Relaxed surfaces of FeCrP2 (Pmn21)

Miller indices refer to the conventional cell with roughly a = 3.1 Å, b = 5.2 Å, c = 5.9 Å. A slab's termination, or an adsorbate's site, needn't be the most stable one. Unless it was free, the lattice is the bulk crystal's, which may come from another functional.

A (011) slab with OH added as an adsorbate (Cr8Fe8HOP16, net moment 21.4 μB), relaxed in RPBE with the first 16 atoms held:
34
Lattice="6.205 0 0 0 7.9491 0 0 0 21.2206" pbc="T T F"
P 1.551 2.548 5.876
P 4.654 2.548 5.876
P 1.551 7.044 6.339
P 4.654 7.044 6.339
Fe 0 0.92 6.603
Fe 3.103 0.92 6.603
Fe 1.551 4.781 6.72
Fe 4.654 4.781 6.72
Cr 0 6.569 8.122
Cr 3.103 6.569 8.122
Cr 1.551 2.545 8.178
Cr 4.654 2.545 8.178
P 0 4.288 8.321
P 3.103 4.288 8.321
P 0 0.877 8.884
P 3.103 0.877 8.884
P 1.551 6.847 9.878
P 4.654 6.921 9.852
P 4.654 3.525 10.313
P 1.551 3.607 10.379
Fe 1.551 1.343 10.547
Fe 3.201 5.238 10.528
Fe 6.107 5.238 10.528
Fe 4.654 1.248 10.602
Cr 1.551 6.963 12.096
P 0.089 0.778 12.241
P 3.013 0.778 12.241
Cr 3.191 3.069 12.202
Cr 6.116 3.069 12.202
Cr 4.654 6.956 12.185
P 0.113 5.351 12.789
P 2.989 5.351 12.789
O 4.654 2.948 13.582
H 4.654 3.74 14.148
